Relaxed structures: Fm-3m LiI(100) on R-3c GaBO3(10-11)

5 cells of LiI(100) on 4 of GaBO3(10-11), with [031] along [1-210]; the film is strained by +3.7% and −3.1% in the plane and +0.1% along its normal. The learned potential PET-MAD placed the film on the substrate, for up to three pairs of terminations. DFT then relaxed up to 6 Å on each side of the interface, with the rest of the substrate held and the rest of the film rigid, and the same atoms of each slab alone.

The interface (36 B, 36 Ga, 35 I, 35 Li and 108 O atoms), relaxed in r2SCAN+rVV10:
250
Lattice="9.1434 0 0 0 9.7914 0 0 0 51.2" pbc="T T F"
O 2.99 3.424 6.635
O 7.562 3.424 6.635
O 0.84 0.982 7.058
O 5.412 0.982 7.058
Ga 4.534 2.602 7.158
Ga 9.106 2.602 7.158
O 3.332 9.538 7.498
O 7.904 9.538 7.498
B 2.361 4.017 7.682
B 6.932 4.017 7.682
O 0.968 4.112 7.665
O 5.54 4.112 7.665
B 0.04 0.026 7.76
B 4.612 0.026 7.76
O 1.503 6.586 8.532
O 6.074 6.586 8.532
Ga 2.28 0.593 8.765
Ga 6.852 0.593 8.765
O 3.749 1.945 8.765
O 8.321 1.945 8.765
O 3.03 4.423 8.835
O 7.602 4.423 8.835
Ga 0.042 5.532 8.879
Ga 4.614 5.532 8.879
O 0.716 9.318 8.883
O 5.287 9.318 8.883
B 2.199 7 9.604
B 6.771 7 9.604
O 3.595 7.067 9.581
O 8.166 7.067 9.581
O 1.344 2.194 9.71
O 5.916 2.194 9.71
B 4.551 2.178 9.833
B 9.123 2.178 9.833
O 0.691 4.735 10.504
O 5.262 4.735 10.504
O 2.991 9.694 10.47
O 7.562 9.694 10.47
Ga 4.563 8.487 10.583
Ga 9.135 8.487 10.583
Ga 2.292 3.618 10.683
Ga 6.863 3.618 10.683
O 1.575 7.346 10.82
O 6.146 7.346 10.82
O 3.888 2.498 10.978
O 8.459 2.498 10.978
O 0.914 0.218 11.596
B 2.287 0.205 11.627
O 5.486 0.218 11.596
B 6.859 0.205 11.627
B 0.003 5.096 11.645
O 3.2 5.128 11.581
B 4.575 5.096 11.645
O 7.772 5.128 11.581
O 1.597 2.863 12.388
O 6.169 2.863 12.388
O 3.883 7.759 12.388
O 8.455 7.759 12.388
Ga 0 1.694 12.584
Ga 4.572 1.694 12.584
Ga 2.286 6.59 12.584
Ga 6.858 6.59 12.584
O 2.975 0.525 12.779
O 7.546 0.525 12.779
O 0.689 5.42 12.779
O 5.261 5.42 12.779
B 2.286 3.185 13.537
O 3.664 3.185 13.537
B 6.858 3.185 13.537
O 8.235 3.185 13.537
B 0 8.08 13.537
O 1.378 8.08 13.537
B 4.572 8.08 13.537
O 5.949 8.08 13.537
O 0.689 0.949 14.294
O 5.261 0.949 14.294
O 2.975 5.844 14.294
O 7.546 5.844 14.294
Ga 0 4.675 14.49
Ga 4.572 4.675 14.49
Ga 2.286 9.571 14.49
Ga 6.858 9.571 14.49
O 1.597 3.506 14.686
O 6.169 3.506 14.686
O 3.883 8.402 14.686
O 8.455 8.402 14.686
B 0 1.27 15.443
O 3.194 1.27 15.443
B 4.572 1.27 15.443
O 7.766 1.27 15.443
O 0.908 6.166 15.443
B 2.286 6.166 15.443
O 5.48 6.166 15.443
B 6.858 6.166 15.443
O 3.883 3.93 16.2
O 8.455 3.93 16.2
O 1.597 8.826 16.2
O 6.169 8.826 16.2
Ga 2.286 2.761 16.396
Ga 6.858 2.761 16.396
Ga 0 7.657 16.396
Ga 4.572 7.657 16.396
O 0.689 1.592 16.592
O 5.261 1.592 16.592
O 2.975 6.488 16.592
O 7.546 6.488 16.592
B 0 4.252 17.349
O 1.378 4.252 17.349
B 4.572 4.252 17.349
O 5.949 4.252 17.349
B 2.286 9.148 17.349
O 3.664 9.148 17.349
B 6.858 9.148 17.349
O 8.235 9.148 17.349
O 2.975 2.016 18.107
O 7.546 2.016 18.107
O 0.689 6.912 18.107
O 5.261 6.912 18.107
Ga 0 0.847 18.302
Ga 4.572 0.847 18.302
Ga 2.286 5.743 18.302
Ga 6.858 5.743 18.302
O 3.883 4.574 18.498
O 8.455 4.574 18.498
O 1.597 9.469 18.498
O 6.169 9.469 18.498
B 2.284 2.353 19.231
B 6.852 2.353 19.23
O 0.912 2.323 19.26
O 5.479 2.327 19.271
O 3.198 7.229 19.267
B 4.57 7.242 19.253
O 7.768 7.229 19.273
B 9.141 7.238 19.252
O 3.863 0.122 20.042
O 8.435 0.107 20.049
O 1.593 4.966 19.963
O 6.171 4.964 19.962
Ga 0.009 3.813 20.201
Ga 4.589 3.824 20.205
Ga 2.27 8.777 20.255
Ga 6.849 8.762 20.278
O 2.977 2.717 20.364
O 7.537 2.716 20.362
O 0.709 7.545 20.397
O 5.277 7.554 20.402
B 2.269 5.23 21.121
B 6.847 5.267 21.117
O 3.644 5.259 21.183
O 8.227 5.271 21.178
O 1.308 0.394 21.293
O 5.883 0.397 21.286
B 4.488 0.454 21.257
B 9.057 0.456 21.264
O 0.701 2.995 21.92
O 7.603 7.93 21.937
O 2.983 7.96 21.87
Ga 2.337 1.931 21.993
Ga 6.89 1.935 21.989
O 5.284 3.042 22.015
Ga 0.008 6.803 22.045
Ga 4.58 6.802 22.073
O 1.506 5.457 22.237
O 6.112 5.544 22.22
O 3.788 0.847 22.335
O 8.35 0.855 22.334
B 2.37 7.461 23
B 0.035 3.294 23.108
O 7.783 3.349 23.114
B 4.59 3.483 23.143
B 6.932 7.471 23.063
O 3.204 3.374 23.153
O 5.65 7.804 23.307
O 1.082 7.679 23.356
O 3.279 6.61 23.672
O 7.761 6.577 23.818
Ga 2.237 4.821 23.944
Ga 6.905 4.824 24.006
O 0.741 3.644 24.204
O 5.163 4.121 24.198
Li 4.433 7.947 24.715
Li 9.121 7.559 24.944
Li 0.851 2.727 25.974
I 8.935 0.182 26.119
Li 4.747 3.977 26.171
I 3.778 1.441 26.254
I 2.159 5.499 26.428
I 7.512 4.13 26.47
I 5.763 7.491 26.846
Li 6.294 0.352 26.927
Li 3.659 1.548 29.471
I 0.977 2.701 29.452
I 4.627 4.554 29.548
Li 0.104 9.528 29.525
I 6.504 0.83 29.62
Li 5.498 7.376 29.636
I 2.798 8.524 29.596
I 8.377 6.58 29.673
Li 7.432 3.782 29.824
Li 1.916 5.644 29.858
Li 6.488 0.707 32.6
I 3.745 1.686 32.6
Li 1.002 2.665 32.6
I 7.403 3.644 32.6
Li 4.66 4.623 32.6
I 1.917 5.602 32.6
Li 8.317 6.581 32.6
I 5.574 7.561 32.6
Li 2.831 8.54 32.6
I 0.088 9.519 32.6
I 6.488 0.707 35.589
Li 3.745 1.686 35.589
I 1.002 2.665 35.589
Li 7.403 3.644 35.589
I 4.66 4.623 35.589
Li 1.917 5.602 35.589
I 8.317 6.581 35.589
Li 5.574 7.561 35.589
I 2.831 8.54 35.589
Li 0.088 9.519 35.589
Li 6.488 0.707 38.578
I 3.745 1.686 38.578
Li 1.002 2.665 38.578
I 7.403 3.644 38.578
Li 4.66 4.623 38.578
I 1.917 5.602 38.578
Li 8.317 6.581 38.578
I 5.574 7.561 38.578
Li 2.831 8.54 38.578
I 0.088 9.519 38.578
I 6.494 0.702 41.495
I 1.008 2.66 41.495
I 4.666 4.619 41.495
I 8.323 6.577 41.495
I 2.837 8.535 41.495
Li 3.762 1.701 41.626
Li 7.42 3.659 41.626
Li 1.934 5.618 41.626
Li 5.591 7.576 41.626
Li 0.105 9.534 41.626
Li 6.491 0.717 44.287
Li 1.005 2.675 44.287
Li 4.663 4.633 44.287
Li 8.32 6.591 44.287
Li 2.834 8.55 44.287
I 3.746 1.686 44.556
I 7.404 3.644 44.556
I 1.918 5.602 44.556
I 5.575 7.561 44.556
I 0.089 9.519 44.556

The strained slab of Fm-3m LiI(100) alone (35 I and 35 Li atoms), relaxed in r2SCAN+rVV10:
70
Lattice="9.1434 0 0 0 9.7914 0 0 0 32" pbc="T T F"
I 3.779 1.69 7.031
I 7.43 3.654 7.033
I 1.943 5.608 7.03
I 5.604 7.567 7.032
I 0.119 9.531 7.034
Li 6.524 0.733 7.308
Li 1.026 2.666 7.307
Li 4.695 4.645 7.305
Li 8.356 6.585 7.307
Li 2.88 8.571 7.306
Li 3.763 1.697 9.946
Li 1.942 5.631 9.944
Li 5.594 7.556 9.948
Li 0.105 9.525 9.949
Li 7.423 3.637 9.963
I 6.507 0.723 10.099
I 1.026 2.678 10.097
I 4.679 4.637 10.097
I 8.337 6.599 10.098
I 2.852 8.552 10.099
Li 6.512 0.719 13.014
I 3.769 1.699 13.014
Li 1.026 2.678 13.014
I 7.427 3.657 13.014
Li 4.684 4.636 13.014
I 1.941 5.615 13.014
Li 8.341 6.594 13.014
I 5.598 7.573 13.014
Li 2.855 8.553 13.014
I 0.112 9.532 13.014
I 6.512 0.719 16.003
Li 3.769 1.699 16.003
I 1.026 2.678 16.003
Li 7.427 3.657 16.003
I 4.684 4.636 16.003
Li 1.941 5.615 16.003
I 8.341 6.594 16.003
Li 5.598 7.573 16.003
I 2.855 8.553 16.003
Li 0.112 9.532 16.003
Li 6.512 0.719 18.992
I 3.769 1.699 18.992
Li 1.026 2.678 18.992
I 7.427 3.657 18.992
Li 4.684 4.636 18.992
I 1.941 5.615 18.992
Li 8.341 6.594 18.992
I 5.598 7.573 18.992
Li 2.855 8.553 18.992
I 0.112 9.532 18.992
I 6.518 0.715 21.91
I 1.032 2.673 21.91
I 4.69 4.631 21.91
I 8.347 6.59 21.91
I 2.861 8.548 21.91
Li 3.786 1.714 22.04
Li 7.444 3.672 22.04
Li 1.958 5.63 22.04
Li 5.615 7.589 22.04
Li 0.129 9.547 22.04
Li 6.515 0.729 24.701
Li 1.029 2.688 24.701
Li 4.687 4.646 24.701
Li 8.344 6.604 24.701
Li 2.858 8.562 24.701
I 3.77 1.699 24.97
I 7.428 3.657 24.97
I 1.942 5.615 24.97
I 5.599 7.574 24.97
I 0.113 9.532 24.97
